Relaxed surfaces of ZrScO3 (R32)

Miller indices refer to the conventional cell with roughly a = 5.5 Å, c = 14.0 Å. A slab's termination, or an adsorbate's site, needn't be the most stable one. Unless it was free, the lattice is the bulk crystal's, which may come from another functional.

A (0001) slab (18 O, 6 Sc and 6 Zr atoms), relaxed in r2SCAN with the first 12 atoms held:
30
Lattice="5.4665 0 0 -2.7332 4.7341 0 0 0 28.7274" pbc="T T F"
Zr 0 0 11.729
Sc 0 3.156 12.249
O 3.753 0 13.133
O 0.857 1.484 13.133
O -1.877 3.251 13.133
Sc 2.733 1.578 14.017
Zr 0 0 14.537
O 1.919 0.168 15.507
O 4.361 1.578 15.507
O 1.919 2.988 15.507
Zr 0 3.156 16.478
Sc 2.733 1.578 16.998
Sc 0 0 7.987
O 3.569 0.077 8.489
O 1.016 1.605 8.489
O 3.616 3.052 8.489
Sc 0 3.156 9.322
Zr 2.733 1.578 9.724
O -0.89 1.775 10.788
O 1.641 3.075 10.788
O -0.751 4.618 10.788
O 0.803 1.645 17.868
O -1.71 3.216 17.868
O 0.907 4.607 17.868
Sc 0 0 18.93
Zr 0 3.156 19.243
O -0.823 1.513 20.238
O 1.835 3.265 20.238
O -1.012 4.691 20.238
Zr 2.733 1.578 20.749

A (01-12) slab (18 O, 6 Sc and 6 Zr atoms), relaxed in r2SCAN:
30
Lattice="5.4665 0 0 0 5.7022 0 0 0 25.357" pbc="T T F"
O 0.919 0.674 7.528
O 1.87 3.512 7.686
Sc 2.588 1.628 8.01
Zr 0.121 4.52 8.036
O 4.361 2.82 8.625
O 3.747 5.696 8.673
Zr 5.436 1.14 9.465
Sc 2.761 4.085 9.516
O 1.923 2.046 9.949
O 0.852 4.874 9.979
O 3.605 3.881 11.428
O 4.65 0.999 11.504
Zr 2.74 1.906 11.917
Sc 5.46 4.689 11.876
O 1.633 0.231 12.678
O 1.024 3.082 12.678
Zr 2.74 4.258 13.44
Sc 5.46 1.475 13.481
O 3.605 2.283 13.929
O 4.65 5.165 13.853
O 0.852 1.29 15.378
O 1.923 4.118 15.408
Sc 2.761 2.079 15.841
Zr 5.436 5.024 15.892
O 3.747 0.468 16.684
O 4.361 3.344 16.732
Zr 0.121 1.644 17.321
Sc 2.588 4.536 17.347
O 1.87 2.652 17.671
O 0.919 5.49 17.829

A (11-23) slab (30 O, 10 Sc and 10 Zr atoms), relaxed in r2SCAN with the first 14 atoms held:
50
Lattice="5.7022 0 0 2.6202 9.0984 0 0 0 26.5852" pbc="T T F"
O 1.283 1.273 11.194
Zr 4.995 1.846 11.978
Sc 7.175 7.787 12.238
O 5.153 8.369 12.905
Sc 2.071 4.33 13.119
O 3.313 2.505 13.158
O 4.093 5.215 13.158
O 5.343 0.202 13.421
Zr 1.631 1.172 13.379
O 6.164 3.053 13.421
O 6.985 6.199 13.563
Zr 4.995 6.772 14.347
Sc 4.555 3.615 14.607
O 2.533 4.197 15.274
Sc 3.963 7.267 7.815
O 7.777 7.707 8.291
O 5.782 1.769 8.493
Sc 4.764 3.597 8.496
O 3.203 2.268 8.643
O 6.656 4.415 8.599
O 4.998 8.603 8.724
Zr 4.266 0.457 8.75
O 3.838 5.476 8.762
Zr 1.835 5.953 9.597
Sc 1.548 2.728 9.674
O 5.087 3.448 10.574
O 4.098 0.275 10.766
O 5.89 6.678 10.802
Sc 4.652 8.482 10.771
O 2.247 4.327 11.044
Zr 4.217 5.327 11.015
O 3.057 7.19 11.087
O 3.389 7.525 15.393
Sc 5.164 0.178 15.472
O 1.479 1.2 15.517
O 6.154 8.014 15.716
O 5.346 5.124 15.774
Zr 7.36 6.165 15.827
O 4.342 2.029 15.99
Zr 2.204 2.755 16.798
Sc 4.601 8.611 16.905
O 0.02 0.052 17.536
Sc 5.083 5.013 17.762
O 2.799 1.08 17.928
O 6.232 3.121 17.86
O 6.936 5.797 17.955
O 3.617 3.607 18.11
Zr 4.692 1.779 18.158
O 4.273 6.917 18.186
Zr 2.349 7.33 18.508

A (01-15) slab (60 O, 20 Sc and 20 Zr atoms), relaxed in r2SCAN:
100
Lattice="5.4665 0 0 0 18.4184 0 0 0 27.2427" pbc="T T F"
O 4.38 2.823 7.507
Zr 0.056 4.628 7.526
Zr 0.012 1.236 8.023
O 0.916 6.408 7.953
O 3.652 15.489 8.12
O 5.133 10.809 8.275
O 1.96 1.29 8.394
Sc 2.699 3.332 8.64
Sc 5.35 16.138 8.688
O 3.675 5.198 8.834
Sc 2.606 6.967 8.799
O 0.932 14.361 8.769
Sc 5.354 12.616 8.992
O 4.68 18.188 9.213
O 1.864 8.854 9.372
O 0.876 4.042 9.541
O 3.547 13.055 9.643
Zr 0.054 9.587 9.718
Zr 2.677 14.988 9.715
O 4.372 7.829 9.832
Zr 5.429 5.896 9.941
O 1.607 16.845 9.947
Zr 2.714 0.315 10.043
O 3.556 2.338 10.388
O 0.806 11.558 10.534
O 4.562 15.744 10.677
O 1.922 6.572 10.757
Sc 5.465 2.881 11.014
O 3.892 10.327 11.182
Sc 2.726 12.08 11.163
Sc 0.007 17.679 11.23
O 1.018 1.042 11.302
Sc 2.731 8.561 11.26
O 4.626 4.86 11.687
O 1.918 14.071 11.675
O 0.84 9.167 11.943
O 3.605 18.25 11.979
Zr 2.729 1.853 12.337
O 1.621 3.682 12.385
Zr 2.73 5.519 12.413
Zr 5.453 14.757 12.407
Zr 5.464 11.077 12.533
O 4.363 12.847 12.451
O 3.599 7.532 12.851
O 0.84 16.73 12.864
O 4.67 2.444 13.128
O 1.896 11.67 13.136
Sc 0.007 4.437 13.648
O 1.015 6.25 13.621
Sc 0.007 8.063 13.595
O 3.742 15.459 13.621
Sc 2.716 17.249 13.571
Sc 2.716 13.67 13.671
O 1.896 0.831 14.107
O 4.67 10.057 14.115
O 3.599 4.968 14.391
O 0.84 14.189 14.378
Zr 5.464 1.424 14.71
Zr 2.73 6.981 14.83
Zr 5.453 16.162 14.836
O 4.363 18.072 14.792
O 1.621 8.819 14.858
Zr 2.729 10.647 14.906
O 0.84 3.334 15.3
O 3.605 12.669 15.264
O 4.626 7.641 15.556
O 1.918 16.848 15.568
O 1.018 11.459 15.941
Sc 2.731 3.94 15.983
Sc 0.007 13.24 16.013
Sc 2.726 0.42 16.08
O 3.892 2.173 16.061
Sc 5.465 9.62 16.228
O 1.922 5.929 16.486
O 4.562 15.175 16.566
O 0.806 0.942 16.708
O 3.556 10.162 16.855
Zr 2.714 12.186 17.199
Zr 5.429 6.605 17.302
O 1.607 14.074 17.295
O 4.372 4.671 17.411
Zr 0.054 2.913 17.525
Zr 2.677 15.931 17.527
O 3.547 17.864 17.6
O 0.876 8.459 17.701
O 1.864 3.647 17.87
O 4.68 12.731 18.029
Sc 5.354 18.303 18.251
Sc 2.606 5.533 18.443
O 3.675 7.302 18.408
O 0.932 16.558 18.474
Sc 2.699 9.169 18.603
Sc 5.35 14.781 18.555
O 1.96 11.211 18.848
O 5.133 1.691 18.967
O 3.652 15.43 19.123
Zr 0.012 11.264 19.219
O 0.916 6.092 19.29
Zr 0.056 7.872 19.716
O 4.38 9.678 19.736
